Relaxed structures from a DFT study of anatase TiO2 with 1 Nd for Ti and 1 Ta for Ti in 8 formula units; lowest arrangement found, stress-free

They can include metastable forms, forms that only their symmetry keeps from distorting, and reference structures, such as a clean host or a free molecule. Many lattices were held, and may come from another functional. Learned potentials proposed many of the starting structures, and made any amorphous part.

A crystal, started in the anatase structure (1 Nd, 16 O, 1 Ta and 6 Ti atoms), loosely relaxed in PBEsol with the lattice free:
24
Lattice="3.8624 3.7712 -0.0092 3.8672 -3.7764 0.0011 0.0098 0.0083 -10.3147" pbc="T T T"
O 3.891 -1.93 -10.071
O 3.918 0.263 -8.506
O 3.88 3.322 -8.471
Nd 3.895 -1.975 -7.777
Ti 3.893 1.796 -7.445
O 2.086 1.698 -6.938
O 5.703 1.708 -6.92
O 3.886 1.93 -5.396
O 3.89 -1.916 -5.31
Ti 2.11 -1.962 -5.021
Ti 2.087 1.865 -5.027
O 1.994 -0.035 -4.558
O 5.808 -0.049 -4.554
O 5.702 1.827 -2.983
O 2.06 1.863 -2.964
Ta 1.912 -0.031 -2.532
Ti 5.769 -0.031 -2.543
O 3.86 -3.705 -2.194
O 3.877 -0.188 -2.185
O 1.932 -0.097 -0.559
O 5.796 -0.052 -0.598
O 3.822 1.796 -0.292
Ti 3.836 3.507 -0.173
Ti 3.91 -0.15 -0.148

A crystal, started in the anatase structure (1 Nd, 16 O, 1 Ta and 6 Ti atoms), relaxed in PBEsol with the lattice free:
24
Lattice="3.8375 3.7823 -0.0333 3.8276 -3.7723 0.0301 0.0039 0.079 -10.3392" pbc="T T T"
O 3.705 -1.751 -9.982
O 3.915 2.026 -10.017
O 3.792 -3.617 -8.405
O 3.877 0.156 -8.436
Ti 3.741 -1.733 -7.98
Ti 3.727 2.042 -8.008
O 5.749 -1.66 -7.649
O 1.926 -1.514 -7.544
O 3.697 -2.137 -6.068
O 3.967 1.673 -6.116
Ti 5.755 1.901 -5.591
Nd 1.918 1.83 -5.259
O 1.923 -0.394 -4.516
O 5.736 0.319 -4.467
O 1.914 1.879 -2.942
Ta 5.743 0.016 -2.476
O 1.906 -1.843 -2.376
Ti 1.912 -0.07 -2.403
O 3.821 0.029 -2.055
O 3.827 -3.747 -2.024
O 5.74 -0.074 -0.448
O 1.908 0.165 -0.45
Ti 3.854 -3.711 0.008
Ti 3.834 0.068 -0.022

A crystal, started in the anatase structure (1 Nd, 16 O, 1 Ta and 6 Ti atoms), relaxed in r2SCAN+rVV10 with the lattice free:
24
Lattice="3.8109 3.7677 -0.0676 3.8095 -3.7667 0.0277 0.0533 0.1218 -10.3963" pbc="T T T"
O 3.951 2.072 -10.1
O 3.706 -1.696 -10.021
O 3.82 -3.551 -8.467
O 3.928 0.216 -8.519
Ti 3.804 2.089 -8.082
Ti 3.819 -1.675 -8.029
O 5.777 -1.59 -7.7
O 1.976 -1.401 -7.555
O 4.014 1.618 -6.198
O 3.74 -2.172 -6.124
Ti 5.786 1.888 -5.662
Nd 1.983 1.812 -5.303
O 1.974 -0.412 -4.527
O 5.756 0.314 -4.511
O 1.945 1.874 -2.974
Ta 5.69 0.023 -2.529
Ti 1.88 -0.069 -2.432
O 5.482 1.93 -2.448
O 3.766 -0.102 -2.08
O 3.775 -3.608 -2.036
O 5.696 -0.089 -0.49
O 1.886 0.187 -0.471
Ti 3.808 -3.695 0.002
Ti 3.79 0.062 -0.047

A crystal, started in the anatase structure (1 Nd, 16 O, 1 Ta and 6 Ti atoms), relaxed in LDA with the lattice free:
24
Lattice="3.7664 3.7286 -0.0789 3.7734 -3.7362 0.0213 0.0769 0.1283 -10.3222" pbc="T T T"
O 3.923 2.055 -10.031
O 3.7 -1.677 -9.943
O 3.904 0.218 -8.464
O 3.817 -3.516 -8.408
Ti 3.858 -1.653 -7.969
Ti 3.837 2.077 -8.031
O 5.743 -1.553 -7.638
O 1.976 -1.372 -7.49
O 3.998 1.561 -6.167
O 3.734 -2.167 -6.092
Ti 5.75 1.868 -5.641
Nd 1.994 1.798 -5.275
O 1.974 -0.401 -4.495
O 5.728 0.302 -4.502
O 1.91 1.849 -2.969
Ta 5.616 0.03 -2.531
O 5.34 1.911 -2.481
Ti 1.846 -0.053 -2.435
O 3.705 -0.142 -2.068
O 3.728 -3.545 -2.019
O 5.627 -0.081 -0.5
O 1.858 0.174 -0.477
Ti 3.732 0.048 -0.056
Ti 3.759 -3.67 -0.004
